Relaxed crystal structures

In2SnO5 (P63/mmc), relaxed in r2SCAN+rVV10:
{"group": "P6_3/mmc", "cell": {"a": 3.277, "c": 22.023}, "sites": [["In", "4f", "1/3", "2/3", 0.681], ["Sn", "2a", 0, 0, 0], ["O", "2c", "1/3", "2/3", 0.25], ["O", "4e", 0, 0, 0.1448], ["O", "4f", "1/3", "2/3", 0.0426]]}

In2SnO5 (C2/c), relaxed in r2SCAN+rVV10:
{"group": "C2/c", "cell": {"a": 10.934, "b": 5.407, "c": 7.412, "beta": 111.4}, "sites": [["Sn", "4a", 0, 0, 0], ["In", "8f", 0.1369, 0.502, 0.2343], ["O", "4e", 0, 0.1908, 0.25], ["O", "8f", 0.1791, 0.8493, 0.1436], ["O", "8f", 0.0791, 0.3295, -0.0481]]}

In4Sn3O12 (P-1), no spin, relaxed in r2SCAN+rVV10:
{"group": "P-1", "cell": {"a": 6.143, "b": 6.351, "c": 6.173, "alpha": 98.92, "beta": 99.35, "gamma": 99.93}, "sites": [["Sn", "1a", 0, 0, 0], ["Sn", "2i", 0.601, 0.3271, 0.1471], ["In", "2i", 0.1317, 0.6062, 0.3109], ["In", "2i", 0.3029, 0.1296, 0.6057], ["O", "2i", 0.3242, 0.1126, -0.0398], ["O", "2i", -0.075, 0.3039, 0.0995], ["O", "2i", 0.0782, -0.0619, 0.3124], ["O", "2i", 0.5813, 0.1779, 0.4135], ["O", "2i", 0.4095, 0.5712, 0.1651], ["O", "2i", 0.1918, 0.4245, 0.5882]]}

In2SnO5 (P-1), relaxed in r2SCAN+rVV10:
{"group": "P-1", "cell": {"a": 6.277, "b": 8.026, "c": 8.734, "alpha": 67.69, "beta": 89.18, "gamma": 75.71}, "sites": [["Sn", "2i", 0.0307, 0.1283, 0.799], ["In", "2i", 0.6496, 0.8734, 0.8949], ["In", "2i", 0.2235, 0.604, 0.9486], ["In", "2i", 0.5827, 0.6164, 0.3001], ["Sn", "2i", 0.1271, 0.3365, 0.3796], ["In", "2i", 0.6794, 0.1279, 0.4865], ["O", "2i", 0.3469, 0.0903, 0.8695], ["O", "2i", 0.0215, 0.8543, 0.9605], ["O", "2i", 0.5119, 0.6418, 0.0513], ["O", "2i", 0.1281, 0.3906, 0.1339], ["O", "2i", 0.2842, 0.8406, 0.2735], ["O", "2i", 0.9483, 0.6052, 0.3309], ["O", "2i", 0.4011, 0.3912, 0.4519], ["O", "2i", 0.1021, 0.0963, 0.5766], ["O", "2i", 0.5993, 0.8843, 0.6522], ["O", "2i", 0.204, 0.6646, 0.6875]]}

In2SnO5 (P1), relaxed in r2SCAN+rVV10:
{"group": "P1", "cell": {"a": 6.473, "b": 6.074, "c": 7.964, "alpha": 105.4, "beta": 80.86, "gamma": 98.5}, "sites": [["Sn", "1a", 0, 0, 0], ["In", "1a", 0.4053, 0.7481, 0.0913], ["In", "1a", 0.8817, 0.5326, 0.2421], ["Sn", "1a", 0.3533, 0.3147, 0.3062], ["In", "1a", 0.7374, 0.1242, 0.4689], ["In", "1a", 0.2157, 0.9081, 0.5237], ["Sn", "1a", 0.6596, 0.6894, 0.6779], ["In", "1a", 0.101, 0.4751, 0.773], ["In", "1a", 0.5958, 0.2377, 0.892], ["O", "1a", 0.0618, 0.724, 0.0706], ["O", "1a", 0.5886, 0.4918, 0.1343], ["O", "1a", 0.9188, 0.1908, 0.2479], ["O", "1a", 0.4647, 0.0068, 0.3174], ["O", "1a", 0.8703, 0.8224, 0.4809], ["O", "1a", 0.7894, 0.4075, 0.696], ["O", "1a", 0.6887, 0.8884, 0.9327], ["O", "1a", 0.938, 0.2745, 0.9346], ["O", "1a", 0.3112, 0.1216, 0.0526], ["O", "1a", 0.2108, 0.5934, 0.3212], ["O", "1a", 0.5917, 0.4514, 0.4535], ["O", "1a", 0.1639, 0.2423, 0.524], ["O", "1a", 0.5118, 0.9719, 0.6603], ["O", "1a", 0.0834, 0.8097, 0.7502], ["O", "1a", 0.4116, 0.5241, 0.8306]]}

In2SnO5 (Pnma), relaxed in r2SCAN+rVV10:
{"group": "Pnma", "cell": {"a": 7.216, "b": 3.671, "c": 15.068}, "sites": [["In", "4c", 0.0912, 0.25, 0.092], ["In", "4c", 0.3521, 0.75, 0.2392], ["Sn", "4c", 0.1215, 0.25, 0.4268], ["O", "4c", 0.0729, 0.75, 0.4584], ["O", "4c", 0.3031, 0.25, 0.3268], ["O", "4c", 0.3569, 0.25, 0.5077], ["O", "4c", 0.3854, 0.25, 0.1525], ["O", "4c", 0.0894, 0.75, 0.1835]]}

In2SnO5 (Cc), relaxed in r2SCAN+rVV10:
{"group": "Ia", "cell": {"a": 7.936, "b": 26.42, "c": 5.783, "beta": 93.42}, "sites": [["In", "4a", 0.1352, -0.0011, 0.7272], ["In", "4a", 0.3507, 0.0014, 0.2943], ["In", "4a", 0.6425, 0.1068, 0.215], ["In", "4a", 0.8527, 0.1009, 0.7802], ["In", "4a", 0.1308, 0.1003, 0.227], ["In", "4a", 0.3441, 0.109, 0.7977], ["Sn", "4a", 0.9985, 0.2063, 0.0052], ["Sn", "4a", 0.3333, 0.2056, 0.325], ["Sn", "4a", 0.6635, 0.2048, 0.6633], ["O", "4a", 0.5965, 0.0317, 0.3604], ["O", "4a", 0.8912, 0.0284, 0.6544], ["O", "4a", 0.2425, 0.0434, 0.0083], ["O", "4a", 0.239, 0.0629, 0.5184], ["O", "4a", 0.5914, 0.0747, 0.8619], ["O", "4a", 0.8879, 0.0709, 0.1472], ["O", "4a", 0.0873, 0.1372, 0.8689], ["O", "4a", 0.3965, 0.1376, 0.1598], ["O", "4a", 0.7546, 0.1433, 0.4995], ["O", "4a", 0.7631, 0.1688, -0.0311], ["O", "4a", 0.0937, 0.1756, 0.3167], ["O", "4a", 0.4258, 0.1737, 0.6312], ["O", "4a", 0.2387, 0.236, 0.0155], ["O", "4a", 0.5715, 0.2366, 0.3521], ["O", "4a", 0.9007, 0.2371, 0.6995]]}

In2SnO5 (Pbcn), relaxed in r2SCAN+rVV10:
{"group": "Pbcn", "cell": {"a": 10.149, "b": 5.475, "c": 7.336}, "sites": [["Sn", "4a", 0, 0, 0], ["In", "8d", 0.1363, 0.5098, 0.1505], ["O", "4c", 0, 0.199, 0.25], ["O", "8d", 0.1808, 0.8707, 0.0704], ["O", "8d", 0.0714, 0.3321, 0.9048]]}

In2SnO5 (P-1), relaxed in r2SCAN+rVV10:
{"group": "P-1", "cell": {"a": 6.167, "b": 7.458, "c": 9.42, "alpha": 112.48, "beta": 88.7, "gamma": 89.15}, "sites": [["Sn", "1a", 0, 0, 0], ["Sn", "1c", 0, 0.5, 0], ["In", "2i", 0.8498, -0.0059, 0.6396], ["In", "2i", 0.6376, 0.1609, 0.3312], ["In", "2i", 0.5423, 0.2307, 0.9959], ["Sn", "2i", 0.3263, 0.3287, 0.7062], ["In", "2i", 0.1746, 0.4308, 0.3519], ["O", "2i", 0.3206, 0.9792, 0.9069], ["O", "2i", 0.1703, 0.0561, 0.6105], ["O", "2i", 0.1495, 0.1419, 0.1985], ["O", "2i", 0.8873, 0.2306, 0.9545], ["O", "2i", 0.5073, 0.4147, 0.2462], ["O", "2i", 0.3115, 0.4034, 0.946], ["O", "2i", 0.1163, 0.6705, 0.5517], ["O", "2i", -0.015, 0.56, 0.2331], ["O", "2i", 0.6406, 0.7314, 0.5258], ["O", "2i", 0.438, 0.8571, 0.2714]]}

In2SnO5 (P-1), no spin, relaxed in r2SCAN+rVV10:
{"group": "P-1", "cell": {"a": 6.197, "b": 7.399, "c": 9.412, "alpha": 112.32, "beta": 89.08, "gamma": 89.8}, "sites": [["Sn", "1a", 0, 0, 0], ["Sn", "1c", 0, 0.5, 0], ["In", "2i", 0.8507, 0.0368, 0.6536], ["In", "2i", 0.6315, 0.1521, 0.3221], ["In", "2i", 0.5395, 0.2446, 0.9951], ["In", "2i", 0.3213, 0.3319, 0.6968], ["Sn", "2i", 0.1721, 0.4171, 0.3519], ["O", "2i", 0.318, 0.985, 0.9181], ["O", "2i", 0.1735, 0.0323, 0.5988], ["O", "2i", 0.1085, 0.1449, 0.2112], ["O", "2i", 0.8939, 0.2268, 0.9493], ["O", "2i", 0.4796, 0.4011, 0.2455], ["O", "2i", 0.3095, 0.4257, 0.9453], ["O", "2i", 0.1456, 0.6323, 0.5585], ["O", "2i", 0.0205, 0.5713, 0.2423], ["O", "2i", 0.6545, 0.7442, 0.5422], ["O", "2i", 0.4458, 0.8596, 0.2606]]}

In2SnO5 (P-1), no spin, relaxed in r2SCAN+rVV10:
{"group": "P-1", "cell": {"a": 6.37, "b": 7.961, "c": 8.74, "alpha": 67.76, "beta": 88.16, "gamma": 74.88}, "sites": [["In", "2i", 0.0446, 0.1218, 0.7936], ["In", "2i", 0.6547, 0.8806, 0.8923], ["Sn", "2i", 0.2248, 0.602, 0.9538], ["In", "2i", 0.577, 0.6229, 0.3012], ["In", "2i", 0.1257, 0.3455, 0.3913], ["Sn", "2i", 0.6739, 0.1281, 0.48], ["O", "2i", 0.36, 0.0981, 0.8723], ["O", "2i", 0.0297, 0.84, 0.9651], ["O", "2i", 0.5016, 0.6352, 0.0501], ["O", "2i", 0.1356, 0.393, 0.129], ["O", "2i", 0.2765, 0.8421, 0.295], ["O", "2i", 0.9154, 0.6076, 0.345], ["O", "2i", 0.4299, 0.3836, 0.4453], ["O", "2i", 0.1101, 0.0818, 0.5648], ["O", "2i", 0.5708, 0.9015, 0.6526], ["O", "2i", 0.2127, 0.6742, 0.707]]}

In2SnO5 (Cc), relaxed in r2SCAN+rVV10:
{"group": "Cc", "cell": {"a": 10.707, "b": 5.496, "c": 7.43, "beta": 110.36}, "sites": [["In", "4a", 0, -0.0023, 0], ["Sn", "4a", 0.1292, 0.5, 0.2245], ["In", "4a", 0.8604, 0.4984, 0.7838], ["O", "4a", 0.0063, 0.2134, 0.2522], ["O", "4a", 0.1843, 0.8265, 0.155], ["O", "4a", 0.8092, 0.147, 0.8479], ["O", "4a", 0.0912, 0.341, 0.9555], ["O", "4a", 0.929, 0.6504, 0.0684]]}

In2SnO5 (P-1), relaxed in r2SCAN+rVV10:
{"group": "P-1", "cell": {"a": 6.392, "b": 7.983, "c": 8.621, "alpha": 67.72, "beta": 88.45, "gamma": 75.84}, "sites": [["Sn", "2i", 0.043, 0.1161, 0.7982], ["In", "2i", 0.6519, 0.8691, 0.8971], ["In", "2i", 0.2199, 0.6, 0.9523], ["In", "2i", 0.5801, 0.6201, 0.2992], ["In", "2i", 0.117, 0.3421, 0.3923], ["Sn", "2i", 0.667, 0.1316, 0.4816], ["O", "2i", 0.3523, 0.0883, 0.8707], ["O", "2i", 0.0283, 0.8508, 0.9684], ["O", "2i", 0.5064, 0.6403, 0.0537], ["O", "2i", 0.1308, 0.3777, 0.1358], ["O", "2i", 0.2697, 0.8463, 0.2863], ["O", "2i", 0.9358, 0.6208, 0.3386], ["O", "2i", 0.4191, 0.3767, 0.4565], ["O", "2i", 0.1179, 0.068, 0.5812], ["O", "2i", 0.5736, 0.9027, 0.6506], ["O", "2i", 0.2141, 0.6651, 0.6851]]}

In2SnO5 (P21/m), relaxed in r2SCAN+rVV10:
{"group": "P2_1/m", "cell": {"a": 6.241, "b": 7.206, "c": 8.85, "beta": 90.48}, "sites": [["Sn", "2a", 0, 0, 0], ["Sn", "2e", 0.8293, 0.25, 0.6642], ["In", "2e", 0.4568, 0.25, 0.0121], ["In", "2e", 0.8081, 0.75, 0.6294], ["In", "4f", 0.3321, 0.0076, 0.6963], ["O", "4f", 0.3128, 0.959, 0.9389], ["O", "2e", 0.8922, 0.75, 1.0345], ["O", "4f", 0.9453, -0.0174, 0.7664], ["O", "2e", 0.5345, 0.25, 0.7724], ["O", "2e", 0.5165, 0.75, 0.7368], ["O", "2e", 0.1476, 0.25, 0.6089], ["O", "4f", 0.7109, 0.0474, 0.5309]]}

In2SnO5 (P-1), no spin, relaxed in r2SCAN+rVV10:
{"group": "P-1", "cell": {"a": 6.272, "b": 7.208, "c": 8.839, "alpha": 90.45, "beta": 90.34, "gamma": 90.24}, "sites": [["Sn", "1a", 0, 0, 0], ["Sn", "1c", 0, 0.5, 0], ["Sn", "2i", 0.8349, 0.2508, 0.667], ["In", "2i", 0.4583, 0.2527, 0.0134], ["In", "2i", 0.8152, 0.7583, 0.6304], ["In", "2i", 0.3234, 0.0076, 0.7011], ["In", "2i", 0.3799, 0.4877, 0.6839], ["O", "2i", 0.3105, 0.9555, 0.9438], ["O", "2i", 0.315, 0.5379, 0.9224], ["O", "2i", 0.8889, 0.7504, 0.0278], ["O", "2i", 0.9579, -0.0136, 0.7641], ["O", "2i", 0.9079, 0.5099, 0.7764], ["O", "2i", 0.5391, 0.2351, 0.7742], ["O", "2i", 0.5234, 0.7613, 0.7343], ["O", "2i", 0.1516, 0.2659, 0.6083], ["O", "2i", 0.7315, 0.0483, 0.5245], ["O", "2i", 0.6901, 0.4471, 0.5401]]}

In2SnO5 (P1), relaxed in r2SCAN+rVV10:
{"group": "P1", "cell": {"a": 6.369, "b": 6.143, "c": 8.002, "alpha": 105.97, "beta": 81.47, "gamma": 98.7}, "sites": [["Sn", "1a", 0, 0, 0], ["In", "1a", 0.4126, 0.7522, 0.0909], ["In", "1a", 0.8841, 0.5446, 0.2494], ["Sn", "1a", 0.3542, 0.3218, 0.3041], ["In", "1a", 0.7388, 0.1404, 0.4674], ["In", "1a", 0.2164, 0.9226, 0.526], ["In", "1a", 0.6659, 0.7057, 0.6762], ["Sn", "1a", 0.097, 0.4821, 0.7776], ["In", "1a", 0.5928, 0.2385, 0.8884], ["O", "1a", 0.0556, 0.7096, 0.0545], ["O", "1a", 0.5953, 0.4928, 0.1273], ["O", "1a", 0.9337, 0.2012, 0.2456], ["O", "1a", 0.4556, 0.0155, 0.3182], ["O", "1a", 0.8838, 0.8482, 0.4682], ["O", "1a", 0.7938, 0.4141, 0.7032], ["O", "1a", 0.6862, 0.9048, 0.9439], ["O", "1a", 0.9565, 0.2578, 0.9097], ["O", "1a", 0.3124, 0.1194, 0.0516], ["O", "1a", 0.2183, 0.6027, 0.3195], ["O", "1a", 0.6084, 0.4525, 0.4424], ["O", "1a", 0.1753, 0.2699, 0.5361], ["O", "1a", 0.5102, 0.9923, 0.655], ["O", "1a", 0.0859, 0.799, 0.7459], ["O", "1a", 0.3996, 0.5221, 0.8348]]}
